Relaxed structures from a DFT study of B on Si's site at the Si core of the basal 90° Shockley partial in SiC (P63mc)

They can include metastable forms and reference structures, such as a clean host or a free molecule. Learned potentials proposed many of the starting structures, and made any amorphous part.

The defect in the dipole's cell (BC448Si447, charge +1), relaxed in r2SCAN:
896
Lattice="19.5527 -20.1928 -1.5565 17.7566 20.1928 1.5522 0 0 12.3107" pbc="T T T"
Si 8.974 -2.386 -0.186
C 8.889 -5.504 -0.063
C 17.572 -17.966 -0.003
Si 19.367 -17.341 -0.001
C 19.449 -15.449 -0.006
Si 15.937 -14.793 -0.002
Si 21.24 -14.823 -0.008
C 15.967 -12.906 -0.007
C 21.28 -12.92 -0.012
Si 14.205 -12.273 -0.007
Si 19.51 -12.287 -0.01
Si 24.851 -12.309 -0.02
C 14.203 -10.402 -0.011
C 19.519 -10.395 -0.012
C 24.865 -10.396 -0.016
Si 12.428 -9.79 -0.013
Si 17.741 -9.766 -0.011
Si 23.084 -9.753 -0.014
Si 28.432 -9.762 -0.017
C 12.411 -7.917 -0.02
C 17.721 -7.873 -0.012
C 23.08 -7.839 -0.014
C 28.442 -7.83 -0.011
Si 8.882 -7.353 -0.036
Si 14.171 -7.283 -0.013
Si 19.491 -7.241 -0.013
Si 24.862 -7.192 -0.014
Si 30.235 -7.212 -0.014
C 14.131 -5.406 -0.011
C 19.439 -5.35 -0.013
C 24.84 -5.272 -0.014
C 30.263 -5.293 -0.014
Si 10.644 -4.887 -0.02
Si 5.408 -4.812 -0.02
Si 15.875 -4.749 -0.01
Si 21.204 -4.706 -0.017
Si 32.085 -4.701 -0.004
Si 26.631 -4.596 0.011
C 10.653 -3.056 -0.011
C 5.488 -2.926 -0.017
C 15.776 -2.858 -0.005
C 21.093 -2.81 -0.024
C 32.171 -2.793 -0.002
C 26.599 -2.626 0.046
Si 13.99 -2.255 -0.001
Si 3.788 -2.238 0.014
Si 19.271 -2.199 -0.015
Si 24.67 -2.114 -0.018
Si 30.388 -2.148 -0.003
C 13.787 -0.367 0.023
C 19.069 -0.313 -0.014
C 36.001 -0.304 0.006
C 30.668 -0.249 0.003
C 4.05 -0.345 0.076
Si 5.93 0.244 0.125
Si 11.992 0.228 0.069
Si 27.238 0.575 0.308
Si 9.406 0.204 1.201
C 8.07 -3.027 1.362
Si 25.126 0.535 1.368
C 8.967 2.095 1.413
C 20.224 -17.98 1.541
Si 22.036 -17.362 1.542
C 22.115 -15.465 1.532
C 16.802 -15.433 1.535
Si 23.917 -14.85 1.523
Si 18.582 -14.807 1.533
C 13.324 -12.882 1.532
C 18.62 -12.912 1.529
C 23.951 -12.938 1.521
Si 16.855 -12.28 1.53
Si 22.177 -12.294 1.526
C 11.548 -10.41 1.527
C 16.858 -10.398 1.528
C 22.19 -10.392 1.525
C 27.538 -10.407 1.521
Si 9.771 -9.807 1.523
Si 15.083 -9.775 1.528
Si 20.408 -9.761 1.527
Si 25.76 -9.753 1.523
C 9.764 -7.943 1.511
C 15.063 -7.894 1.525
C 20.393 -7.86 1.526
C 25.762 -7.827 1.525
Si 11.529 -7.325 1.525
Si 16.825 -7.256 1.527
Si 22.17 -7.223 1.525
Si 27.547 -7.183 1.529
C 6.255 -5.456 1.516
C 11.509 -5.465 1.528
C 16.775 -5.371 1.528
C 22.125 -5.326 1.523
C 27.556 -5.254 1.536
Si 8.029 -4.876 1.457
Si 13.242 -4.787 1.527
Si 18.529 -4.726 1.525
Si 23.899 -4.67 1.521
Si 29.384 -4.66 1.538
C 2.885 -2.87 1.545
C 13.169 -2.897 1.538
C 18.417 -2.833 1.525
C 23.797 -2.771 1.511
C 29.457 -2.759 1.546
Si 6.371 -2.358 1.527
Si 11.397 -2.311 1.524
Si 16.613 -2.217 1.535
Si 21.953 -2.175 1.514
Si 33.121 -2.184 1.545
C 21.732 -0.291 1.499
C 33.365 -0.287 1.534
Si 19.913 0.329 1.521
Si 35.167 0.336 1.543
C 14.385 2.177 1.546
C 19.734 2.22 1.53
C 24.923 2.38 1.536
Si 5.179 2.797 1.547
Si 10.753 2.757 1.514
Si 16.156 2.821 1.539
Si 21.476 2.865 1.527
C 5.245 4.698 1.537
C 10.687 4.66 1.529
C 16.069 4.712 1.537
C 21.4 4.749 1.536
Si 7.054 5.308 1.508
Si 12.469 5.315 1.537
Si 17.838 5.355 1.536
Si 23.148 5.406 1.544
C 7.075 7.231 1.526
C 12.443 7.226 1.539
C 17.798 7.25 1.539
C 23.12 7.283 1.543
C 28.425 7.324 1.545
Si 10.653 7.853 1.536
Si 16.012 7.869 1.54
Si 21.341 7.888 1.54
Si 26.649 7.917 1.546
C 10.657 9.773 1.541
C 16.006 9.764 1.543
C 21.328 9.765 1.54
C 26.642 9.776 1.537
Si 14.228 10.4 1.543
Si 19.557 10.396 1.542
Si 24.866 10.385 1.538
C 14.25 12.309 1.548
C 19.571 12.287 1.545
C 24.865 12.251 1.534
Si 16.04 12.928 1.548
Si 21.346 12.899 1.542
C 21.388 14.781 1.545
Si 27.667 -2.079 1.594
C 11.156 -0.422 1.59
C 1.337 -0.317 1.56
C 16.399 -0.332 1.55
Si 3.148 0.303 1.573
Si 14.574 0.284 1.578
Si 29.936 0.399 1.581
C 3.347 2.194 1.556
C 30.085 2.288 1.574
Si 31.857 2.899 1.564
Si 26.66 3.006 1.601
C 31.919 4.779 1.553
C 26.664 4.855 1.572
Si 28.423 5.465 1.556
C 16.094 14.824 1.553
Si 17.891 15.448 1.553
C 18.001 17.346 1.56
Si 16.254 17.991 1.561
C 28.168 -0.223 1.716
C 6.742 -0.522 1.76
C 8.275 -0.526 2.472
Si 8.807 -2.357 2.905
Si 8.882 -7.34 3.045
C 8.878 -5.48 3.02
Si 10.618 -4.831 3.048
Si 24.693 -2.117 3.027
C 24.44 -0.233 2.969
Si 22.572 0.363 3.027
Si 7.94 2.719 2.972
C 7.952 4.642 3.026
C 17.566 -17.965 3.079
Si 19.361 -17.34 3.078
C 19.446 -15.448 3.073
Si 15.947 -14.78 3.074
Si 21.238 -14.822 3.07
C 15.974 -12.898 3.071
C 21.279 -12.92 3.066
Si 14.207 -12.275 3.072
Si 19.509 -12.287 3.068
Si 24.853 -12.311 3.058
C 14.205 -10.405 3.068
C 19.519 -10.395 3.067
C 24.866 -10.397 3.062
Si 12.43 -9.795 3.066
Si 17.741 -9.766 3.068
Si 23.084 -9.755 3.064
Si 28.431 -9.759 3.062
C 12.418 -7.927 3.059
C 17.72 -7.874 3.066
C 23.077 -7.843 3.064
C 28.439 -7.825 3.07
Si 14.173 -7.284 3.063
Si 19.49 -7.241 3.065
Si 24.859 -7.197 3.063
Si 30.233 -7.208 3.077
C 14.134 -5.407 3.062
C 19.439 -5.351 3.064
C 24.835 -5.284 3.06
C 30.261 -5.289 3.088
Si 5.408 -4.818 3.066
Si 15.875 -4.747 3.067
Si 21.203 -4.706 3.061
Si 32.087 -4.702 3.081
Si 26.623 -4.616 3.068
C 5.493 -2.94 3.075
C 10.575 -2.937 3.054
C 15.774 -2.853 3.072
C 21.091 -2.813 3.054
C 32.181 -2.805 3.091
C 26.58 -2.681 3.064
Si 3.782 -2.248 3.084
Si 13.982 -2.248 3.081
Si 19.271 -2.199 3.062
Si 30.414 -2.118 3.089
C 13.704 -0.366 3.135
C 3.967 -0.349 3.116
C 19.062 -0.315 3.055
C 30.822 -0.252 3.058
C 35.993 -0.303 3.095
Si 5.763 0.24 3.149
Si 0.499 0.321 3.105
Si 17.256 0.311 3.075
Si 32.563 0.361 3.083
C 6.064 2.131 3.07
C 11.663 2.12 3.084
C 17.076 2.204 3.074
C 22.361 2.247 3.067
C 32.707 2.253 3.092
C 27.525 2.385 3.142
Si 13.455 2.781 3.086
Si 18.829 2.843 3.068
Si 24.074 2.928 3.087
Si 34.483 2.872 3.089
Si 29.274 3.005 3.106
C 13.377 4.681 3.077
C 18.743 4.729 3.073
C 24.032 4.799 3.091
C 29.299 4.853 3.088
Si 9.757 5.279 3.064
Si 15.157 5.334 3.078
Si 20.501 5.374 3.074
Si 31.068 5.44 3.09
Si 25.779 5.452 3.104
C 9.756 7.209 3.074
C 15.122 7.238 3.079
C 20.464 7.262 3.078
C 25.768 7.315 3.089
Si 7.976 7.863 3.069
Si 13.333 7.859 3.08
Si 18.683 7.878 3.078
Si 23.992 7.907 3.082
Si 29.309 7.922 3.085
C 13.331 9.767 3.083
C 18.672 9.765 3.08
C 23.982 9.771 3.078
Si 11.553 10.416 3.082
Si 16.898 10.398 3.082
Si 22.21 10.392 3.079
C 11.568 12.341 3.087
C 16.917 12.297 3.086
C 22.216 12.271 3.08
Si 13.367 12.946 3.087
Si 18.699 12.917 3.085
Si 23.989 12.869 3.073
C 13.412 14.848 3.092
C 18.751 14.808 3.09
Si 20.538 15.427 3.087
Si 15.223 15.462 3.093
C 15.328 17.363 3.099
Si 18.908 17.979 3.101
Si 11.823 0.219 3.185
Si 27.87 0.576 3.431
Si 8.338 0.213 4.294
C 8.056 -3.007 4.496
Si 29.953 0.543 4.498
C 8.794 2.082 4.503
C 20.22 -17.979 4.617
Si 22.032 -17.359 4.617
C 22.113 -15.464 4.607
C 16.796 -15.437 4.614
Si 18.579 -14.809 4.613
Si 23.916 -14.849 4.598
C 13.32 -12.891 4.61
C 18.619 -12.914 4.609
C 23.95 -12.937 4.597
Si 16.854 -12.281 4.61
Si 22.176 -12.295 4.603
C 11.548 -10.413 4.605
C 16.858 -10.399 4.608
C 22.19 -10.393 4.603
C 27.537 -10.408 4.598
Si 9.772 -9.808 4.598
Si 15.083 -9.776 4.607
Si 20.408 -9.76 4.605
Si 25.759 -9.753 4.601
C 9.765 -7.946 4.583
C 15.062 -7.892 4.604
C 20.394 -7.859 4.604
C 25.76 -7.827 4.604
Si 11.528 -7.322 4.589
Si 16.824 -7.256 4.605
Si 22.17 -7.222 4.603
Si 27.542 -7.177 4.61
C 6.256 -5.462 4.598
C 11.508 -5.459 4.581
C 16.774 -5.371 4.605
C 22.128 -5.323 4.601
C 27.532 -5.238 4.622
Si 8.02 -4.868 4.556
Si 13.249 -4.798 4.601
Si 18.529 -4.726 4.603
Si 23.905 -4.667 4.597
Si 29.336 -4.607 4.612
C 2.887 -2.865 4.625
C 13.183 -2.918 4.609
C 18.418 -2.832 4.603
C 23.816 -2.762 4.582
C 29.334 -2.631 4.614
Si 11.416 -2.365 4.624
Si 6.375 -2.299 4.61
Si 16.616 -2.217 4.61
Si 21.956 -2.171 4.588
Si 33.122 -2.177 4.625
C 16.415 -0.331 4.615
C 21.705 -0.291 4.558
C 33.344 -0.283 4.641
Si 14.601 0.286 4.635
Si 19.9 0.329 4.587
Si 35.148 0.338 4.638
Si 25.124 0.389 4.581
C 3.361 2.189 4.64
C 14.401 2.18 4.619
C 19.724 2.22 4.606
C 24.959 2.285 4.62
C 30.137 2.39 4.631
Si 10.683 2.684 4.597
Si 5.199 2.782 4.631
Si 16.165 2.824 4.614
Si 21.463 2.866 4.604
Si 31.887 2.939 4.63
C 10.654 4.619 4.609
C 5.252 4.688 4.617
C 16.074 4.713 4.615
C 21.394 4.751 4.612
C 26.66 4.838 4.645
C 31.937 4.808 4.626
Si 7.061 5.294 4.588
Si 12.452 5.295 4.614
Si 17.841 5.356 4.614
Si 23.139 5.418 4.618
Si 28.422 5.452 4.635
C 7.078 7.223 4.604
C 12.435 7.216 4.616
C 17.8 7.251 4.617
C 23.115 7.291 4.619
C 28.424 7.317 4.626
Si 10.651 7.854 4.614
Si 16.014 7.869 4.617
Si 21.338 7.891 4.618
Si 26.649 7.917 4.626
C 10.656 9.774 4.618
C 16.007 9.765 4.62
C 21.327 9.767 4.618
C 26.642 9.774 4.616
Si 14.229 10.402 4.621
Si 19.556 10.397 4.62
Si 24.867 10.386 4.616
C 14.25 12.311 4.626
C 19.57 12.287 4.623
C 24.866 12.255 4.612
Si 16.04 12.928 4.626
Si 21.345 12.898 4.621
C 16.094 14.824 4.631
C 21.387 14.779 4.624
Si 17.891 15.45 4.631
C 18 17.349 4.639
Si 16.251 17.992 4.641
Si 27.383 -2.064 4.668
C 6.592 -0.403 4.69
C 1.349 -0.317 4.654
Si 3.174 0.298 4.674
Si 26.663 2.982 4.664
C 11.026 -0.535 4.834
C 26.9 -0.232 4.787
C 9.483 -0.555 5.512
Si 8.974 -2.386 5.97
Si 21.238 -14.824 6.148
C 15.964 -12.908 6.148
C 21.279 -12.921 6.144
Si 14.2 -12.28 6.149
Si 19.509 -12.288 6.146
Si 24.851 -12.31 6.135
C 14.202 -10.407 6.146
C 19.519 -10.396 6.144
C 24.864 -10.397 6.14
Si 12.427 -9.791 6.143
Si 17.741 -9.766 6.145
Si 23.083 -9.755 6.142
Si 28.431 -9.761 6.138
C 12.411 -7.918 6.136
C 17.721 -7.874 6.144
C 23.076 -7.843 6.142
C 28.44 -7.829 6.144
Si 8.883 -7.353 6.12
Si 14.171 -7.283 6.143
Si 19.49 -7.24 6.143
Si 24.858 -7.196 6.142
Si 30.231 -7.205 6.14
C 8.889 -5.504 6.092
C 14.131 -5.406 6.144
C 19.439 -5.35 6.142
C 24.83 -5.281 6.145
C 30.255 -5.282 6.14
Si 10.644 -4.887 6.135
Si 5.408 -4.812 6.135
Si 15.876 -4.748 6.145
Si 21.204 -4.705 6.139
Si 32.075 -4.69 6.149
C 10.653 -3.056 6.145
C 5.488 -2.926 6.138
C 15.777 -2.857 6.15
C 21.094 -2.808 6.133
Si 19.271 -2.197 6.141
Si 30.359 -2.107 6.142
C 19.068 -0.312 6.142
C 24.23 -0.263 6.078
C 30.59 -0.213 6.13
Si 22.49 0.352 6.111
C 11.69 2.121 6.14
C 22.345 2.246 6.138
Si 7.952 2.723 6.091
Si 13.467 2.794 6.149
Si 24.06 2.939 6.138
C 7.956 4.645 6.125
Si 9.758 5.282 6.143
Si 7.976 7.863 6.145
C 17.56 -17.967 6.156
Si 19.361 -17.343 6.156
C 19.446 -15.451 6.152
Si 15.931 -14.796 6.151
Si 26.617 -4.612 6.184
C 32.149 -2.781 6.151
C 26.563 -2.669 6.244
Si 13.991 -2.254 6.154
Si 3.788 -2.238 6.17
Si 24.642 -2.115 6.153
C 13.789 -0.367 6.178
C 4.05 -0.345 6.232
C 35.988 -0.303 6.173
Si 11.993 0.228 6.224
Si 0.488 0.323 6.181
Si 17.248 0.311 6.158
Si 32.461 0.374 6.151
C 6.096 2.141 6.186
C 17.072 2.203 6.156
C 32.685 2.254 6.171
C 27.513 2.362 6.208
Si 18.828 2.84 6.15
Si 34.471 2.868 6.169
Si 29.262 2.954 6.175
C 13.383 4.687 6.152
C 18.743 4.728 6.153
C 24.026 4.804 6.15
C 29.29 4.821 6.173
Si 15.16 5.337 6.152
Si 20.5 5.373 6.153
Si 25.779 5.441 6.178
Si 31.059 5.427 6.165
C 9.757 7.211 6.151
C 15.123 7.24 6.155
C 20.463 7.262 6.156
C 25.769 7.307 6.168
Si 13.333 7.858 6.154
Si 18.682 7.878 6.157
Si 23.992 7.904 6.16
Si 29.308 7.919 6.163
C 13.332 9.765 6.158
C 18.671 9.765 6.159
C 23.983 9.769 6.155
Si 11.554 10.413 6.159
Si 16.897 10.398 6.16
Si 22.21 10.391 6.157
C 11.572 12.334 6.165
C 16.917 12.298 6.164
C 22.216 12.27 6.158
Si 13.367 12.946 6.167
Si 18.699 12.918 6.163
Si 23.99 12.866 6.153
C 13.414 14.848 6.174
C 18.751 14.809 6.168
Si 20.538 15.43 6.166
Si 15.222 15.464 6.172
C 15.327 17.364 6.179
Si 18.909 17.98 6.182
Si 5.93 0.244 6.281
Si 27.163 0.553 6.505
Si 9.406 0.204 7.356
C 8.071 -3.027 7.517
Si 25.072 0.543 7.521
Si 8.029 -4.877 7.612
C 8.967 2.095 7.568
C 20.222 -17.981 7.696
Si 22.035 -17.362 7.696
C 22.114 -15.466 7.688
C 16.793 -15.437 7.691
Si 23.917 -14.851 7.679
Si 18.578 -14.809 7.689
C 13.315 -12.9 7.688
C 18.617 -12.914 7.685
C 23.951 -12.938 7.677
Si 16.851 -12.284 7.685
Si 22.176 -12.295 7.681
C 11.547 -10.414 7.682
C 16.857 -10.401 7.684
C 22.19 -10.394 7.681
C 27.538 -10.407 7.676
Si 9.771 -9.808 7.678
Si 15.083 -9.778 7.683
Si 20.408 -9.762 7.683
Si 25.759 -9.754 7.678
C 9.764 -7.944 7.666
C 15.063 -7.895 7.68
C 20.392 -7.861 7.682
C 25.761 -7.83 7.681
Si 11.529 -7.325 7.68
Si 16.824 -7.257 7.682
Si 22.168 -7.225 7.681
Si 27.547 -7.188 7.687
C 6.256 -5.456 7.671
C 11.509 -5.465 7.683
C 16.774 -5.372 7.683
C 22.122 -5.328 7.68
C 27.553 -5.264 7.699
Si 13.242 -4.787 7.682
Si 18.528 -4.726 7.681
Si 23.894 -4.674 7.682
Si 29.372 -4.65 7.691
C 2.884 -2.87 7.7
C 13.169 -2.897 7.693
C 18.417 -2.832 7.681
C 23.784 -2.776 7.682
C 29.432 -2.738 7.701
Si 6.372 -2.358 7.683
Si 11.397 -2.311 7.679
Si 16.613 -2.217 7.69
Si 21.944 -2.174 7.678
Si 33.1 -2.18 7.695
C 11.157 -0.422 7.745
C 1.337 -0.317 7.715
C 16.399 -0.331 7.707
C 21.708 -0.291 7.675
C 33.301 -0.281 7.696
Si 3.148 0.303 7.728
Si 14.574 0.284 7.734
Si 19.902 0.329 7.687
Si 35.136 0.338 7.703
Si 29.838 0.418 7.722
C 3.347 2.194 7.711
C 14.385 2.177 7.701
C 19.729 2.22 7.689
C 30.069 2.287 7.719
C 24.905 2.39 7.688
Si 5.179 2.797 7.702
Si 10.753 2.757 7.669
Si 16.156 2.821 7.695
Si 21.47 2.867 7.683
Si 31.842 2.896 7.707
Si 26.658 2.98 7.737
C 5.245 4.698 7.692
C 10.687 4.66 7.684
C 16.069 4.712 7.693
C 21.397 4.75 7.693
C 26.663 4.834 7.73
C 31.911 4.775 7.706
Si 7.054 5.308 7.664
Si 12.469 5.315 7.692
Si 17.838 5.355 7.692
Si 23.144 5.408 7.698
Si 28.42 5.448 7.709
C 7.075 7.231 7.681
C 12.443 7.226 7.694
C 17.798 7.25 7.695
C 23.118 7.284 7.698
C 28.425 7.312 7.703
Si 10.653 7.853 7.692
Si 16.012 7.869 7.696
Si 21.34 7.889 7.696
Si 26.65 7.914 7.703
C 10.656 9.773 7.696
C 16.006 9.765 7.698
C 21.328 9.765 7.696
C 26.644 9.774 7.693
Si 14.228 10.401 7.699
Si 19.557 10.396 7.698
Si 24.867 10.383 7.694
C 24.866 12.25 7.69
C 14.25 12.309 7.704
C 19.571 12.287 7.701
Si 16.039 12.929 7.704
Si 21.347 12.899 7.698
C 16.092 14.825 7.71
C 21.388 14.781 7.7
Si 17.889 15.45 7.709
C 17.997 17.348 7.718
Si 16.248 17.993 7.718
Si 27.638 -2.057 7.78
C 6.743 -0.522 7.915
C 28.06 -0.166 7.988
C 8.276 -0.526 8.627
Si 8.808 -2.357 9.06
C 24.456 -0.232 9.136
Si 7.941 2.719 9.127
C 17.562 -17.966 9.232
Si 19.361 -17.341 9.232
C 19.445 -15.449 9.227
Si 15.938 -14.79 9.229
Si 21.237 -14.822 9.225
C 15.967 -12.907 9.226
C 21.278 -12.92 9.221
Si 14.202 -12.281 9.226
Si 19.508 -12.288 9.223
Si 24.853 -12.311 9.213
C 14.203 -10.409 9.222
C 19.518 -10.396 9.222
C 24.866 -10.398 9.217
Si 12.43 -9.795 9.22
Si 17.74 -9.768 9.222
Si 23.084 -9.756 9.219
Si 28.432 -9.761 9.218
C 12.418 -7.928 9.214
C 17.72 -7.875 9.221
C 23.077 -7.843 9.219
C 28.441 -7.829 9.226
Si 8.882 -7.34 9.2
Si 14.173 -7.284 9.217
Si 19.489 -7.242 9.221
Si 24.859 -7.199 9.219
Si 30.233 -7.209 9.229
C 8.878 -5.48 9.175
C 14.134 -5.407 9.217
C 19.437 -5.352 9.221
C 24.835 -5.286 9.218
C 30.259 -5.288 9.238
Si 5.408 -4.818 9.221
Si 10.618 -4.831 9.203
Si 15.875 -4.747 9.222
Si 21.201 -4.708 9.218
Si 32.082 -4.699 9.233
Si 26.624 -4.619 9.229
C 5.494 -2.94 9.229
C 10.575 -2.937 9.21
C 15.773 -2.853 9.227
C 21.085 -2.815 9.215
C 32.166 -2.793 9.244
C 26.58 -2.684 9.237
Si 3.783 -2.248 9.239
Si 13.981 -2.248 9.237
Si 19.267 -2.2 9.221
Si 24.695 -2.122 9.19
Si 30.387 -2.137 9.248
C 19.056 -0.315 9.22
C 35.987 -0.303 9.243
Si 17.253 0.311 9.235
Si 22.57 0.365 9.192
Si 32.521 0.373 9.248
C 6.065 2.131 9.225
C 11.663 2.12 9.239
C 17.075 2.204 9.232
C 22.362 2.248 9.225
Si 13.455 2.781 9.241
Si 18.828 2.843 9.227
Si 24.07 2.94 9.236
Si 29.234 2.941 9.238
Si 34.473 2.871 9.245
C 7.952 4.642 9.181
C 13.377 4.68 9.233
C 18.743 4.73 9.23
C 24.03 4.805 9.248
C 29.277 4.803 9.249
Si 9.758 5.278 9.219
Si 15.157 5.334 9.233
Si 20.5 5.375 9.231
Si 31.051 5.417 9.242
C 9.757 7.208 9.229
C 15.122 7.238 9.234
C 20.463 7.262 9.234
C 25.769 7.308 9.245
Si 7.976 7.863 9.224
Si 13.332 7.859 9.235
Si 18.682 7.878 9.234
Si 23.992 7.905 9.238
Si 29.306 7.917 9.24
C 13.331 9.767 9.238
C 18.671 9.765 9.236
C 23.983 9.769 9.233
Si 11.552 10.417 9.236
Si 16.898 10.398 9.237
Si 22.21 10.391 9.235
C 11.567 12.344 9.24
C 16.918 12.298 9.241
C 22.216 12.27 9.236
Si 13.365 12.95 9.241
Si 18.699 12.918 9.241
Si 23.99 12.869 9.229
C 18.751 14.808 9.245
C 13.407 14.855 9.245
Si 20.538 15.427 9.242
Si 15.218 15.467 9.247
C 13.703 -0.366 9.291
C 3.968 -0.35 9.27
C 30.678 -0.241 9.256
Si 5.764 0.24 9.304
Si 11.822 0.219 9.34
Si 0.497 0.321 9.257
B 27.585 0.639 9.346
C 27.499 2.239 9.279
C 32.681 2.254 9.25
Si 25.781 5.444 9.257
C 15.314 17.37 9.253
Si 18.908 17.979 9.256
Si 8.339 0.214 10.449
C 9.765 -7.946 10.739
Si 11.528 -7.322 10.744
C 11.508 -5.459 10.736
Si 8.02 -4.868 10.711
C 8.056 -3.007 10.651
C 23.817 -2.763 10.739
Si 21.957 -2.175 10.745
C 21.716 -0.293 10.72
Si 19.904 0.328 10.747
Si 25.194 0.439 10.696
C 8.794 2.082 10.658
Si 7.062 5.294 10.743
C 20.223 -17.979 10.769
Si 22.034 -17.359 10.77
C 22.114 -15.464 10.762
C 16.796 -15.437 10.768
Si 18.58 -14.809 10.767
Si 23.916 -14.849 10.753
C 13.321 -12.891 10.767
C 18.618 -12.914 10.763
C 23.951 -12.937 10.752
Si 16.852 -12.283 10.764
Si 22.176 -12.294 10.758
C 11.548 -10.412 10.758
C 16.857 -10.4 10.762
C 22.19 -10.393 10.759
C 27.538 -10.409 10.754
Si 9.772 -9.808 10.753
Si 15.082 -9.776 10.76
Si 20.409 -9.76 10.76
Si 25.76 -9.753 10.756
C 15.062 -7.893 10.758
C 20.394 -7.859 10.759
C 25.762 -7.828 10.759
Si 16.824 -7.257 10.76
Si 22.171 -7.222 10.758
Si 27.544 -7.181 10.765
C 6.256 -5.462 10.753
C 16.773 -5.372 10.761
C 22.129 -5.323 10.756
C 27.54 -5.243 10.775
Si 13.249 -4.798 10.756
Si 18.527 -4.727 10.759
Si 23.906 -4.667 10.752
Si 29.345 -4.623 10.77
C 2.887 -2.865 10.779
C 13.183 -2.918 10.765
C 18.415 -2.834 10.76
C 29.361 -2.66 10.776
Si 11.416 -2.365 10.779
Si 6.375 -2.299 10.765
Si 16.614 -2.218 10.766
Si 33.123 -2.183 10.776
Si 27.465 -2.028 10.779
C 6.592 -0.403 10.845
C 1.352 -0.317 10.803
C 16.412 -0.332 10.773
C 33.342 -0.284 10.781
C 27.237 -0.117 10.753
Si 3.176 0.298 10.827
Si 14.599 0.286 10.791
Si 35.154 0.336 10.783
Si 30.089 0.525 10.791
C 3.362 2.189 10.794
C 14.4 2.18 10.775
C 19.728 2.22 10.763
C 24.97 2.301 10.768
C 30.077 2.335 10.8
Si 10.683 2.684 10.753
Si 5.199 2.782 10.785
Si 16.164 2.824 10.771
Si 21.467 2.867 10.761
Si 31.872 2.923 10.79
Si 26.687 2.96 10.81
C 10.654 4.619 10.764
C 5.252 4.688 10.772
C 16.073 4.713 10.77
C 21.396 4.751 10.769
C 26.668 4.82 10.791
C 31.916 4.788 10.785
Si 12.452 5.295 10.769
Si 17.841 5.356 10.77
Si 23.14 5.419 10.776
Si 28.422 5.443 10.791
C 7.078 7.223 10.759
C 12.435 7.215 10.771
C 17.799 7.251 10.772
C 23.115 7.291 10.776
C 28.425 7.309 10.78
Si 10.651 7.853 10.768
Si 16.013 7.87 10.773
Si 21.338 7.891 10.773
Si 26.651 7.914 10.78
C 10.656 9.773 10.773
C 16.006 9.765 10.775
C 21.327 9.767 10.773
C 26.643 9.772 10.77
Si 14.229 10.403 10.776
Si 19.556 10.397 10.775
Si 24.868 10.385 10.771
C 14.25 12.312 10.779
C 19.57 12.287 10.778
C 24.867 12.254 10.767
Si 16.039 12.929 10.78
Si 21.346 12.898 10.776
C 16.092 14.826 10.784
C 21.387 14.779 10.778
Si 17.89 15.45 10.785
C 17.997 17.35 10.793
Si 16.247 17.993 10.793
C 11.026 -0.535 10.99
C 9.483 -0.555 11.667
C 24.318 -0.253 12.2
Si 7.951 2.723 12.246
Si 0.495 0.322 12.331
Si 17.248 0.311 12.314
Si 22.533 0.356 12.25
Si 32.536 0.371 12.322
C 6.096 2.141 12.341
C 11.69 2.121 12.295
C 17.073 2.203 12.311
C 22.361 2.246 12.291
C 32.686 2.252 12.326
Si 13.466 2.794 12.305
Si 18.829 2.841 12.305
Si 24.074 2.939 12.299
Si 34.479 2.87 12.325
C 7.956 4.645 12.281
C 13.382 4.688 12.308
C 18.743 4.728 12.308
C 24.032 4.803 12.306
C 29.294 4.822 12.332
Si 9.758 5.282 12.298
Si 15.16 5.338 12.308
Si 20.501 5.373 12.309
Si 25.785 5.439 12.328
Si 31.059 5.428 12.329
C 9.757 7.211 12.306
C 15.123 7.24 12.311
C 20.463 7.262 12.312
C 25.771 7.305 12.318
Si 7.976 7.862 12.301
Si 13.333 7.858 12.309
Si 18.682 7.878 12.312
Si 23.994 7.903 12.314
Si 29.308 7.921 12.317
C 13.333 9.765 12.313
C 18.671 9.765 12.314
C 23.984 9.769 12.311
Si 11.554 10.413 12.313
Si 16.897 10.398 12.315
Si 22.21 10.39 12.312
C 11.573 12.333 12.318
C 16.917 12.298 12.318
C 22.216 12.27 12.313
Si 13.368 12.945 12.32
Si 18.699 12.918 12.318
Si 23.99 12.866 12.308
C 13.415 14.849 12.324
C 18.751 14.809 12.322
Si 20.538 15.43 12.32
Si 15.224 15.463 12.325
C 15.328 17.365 12.332
Si 18.91 17.979 12.335
C 27.515 2.389 12.385
Si 29.255 2.963 12.366
